Relaxed point defects in NiSi3P4 (I-42m)

Each is one defect in a periodic cell, named by the atoms that it adds and removes. Nearby atoms may have rearranged, and its site needn't be the most stable one. Unless it was free, the lattice is the bulk crystal's, which may come from another functional.

One interstitial He atom (HeNi2P8Si6), relaxed in r2SCAN with the lattice free:
17
Lattice="2.5935 -2.5934 -5.2219 -2.5935 2.5935 -5.2219 5.2073 5.2074 0" pbc="T T T"
P 1.283 1.274 -9.276
P 4.037 4.028 -9.276
He 2.66 2.651 -7.918
P 1.391 -1.287 -6.501
P -1.278 1.381 -6.501
P 3.923 1.388 -6.467
P 1.398 3.913 -6.467
Si 0.057 0.047 -5.246
Ni 2.66 2.651 -5.212
P 1.401 1.391 -4.004
P 3.92 3.911 -4.004
Si 2.646 0.042 -2.643
Si 0.052 2.636 -2.643
Si 5.269 2.665 -2.643
Si 2.675 5.259 -2.643
Ni 0.057 0.047 -0.069
Si 2.66 2.651 -0.033
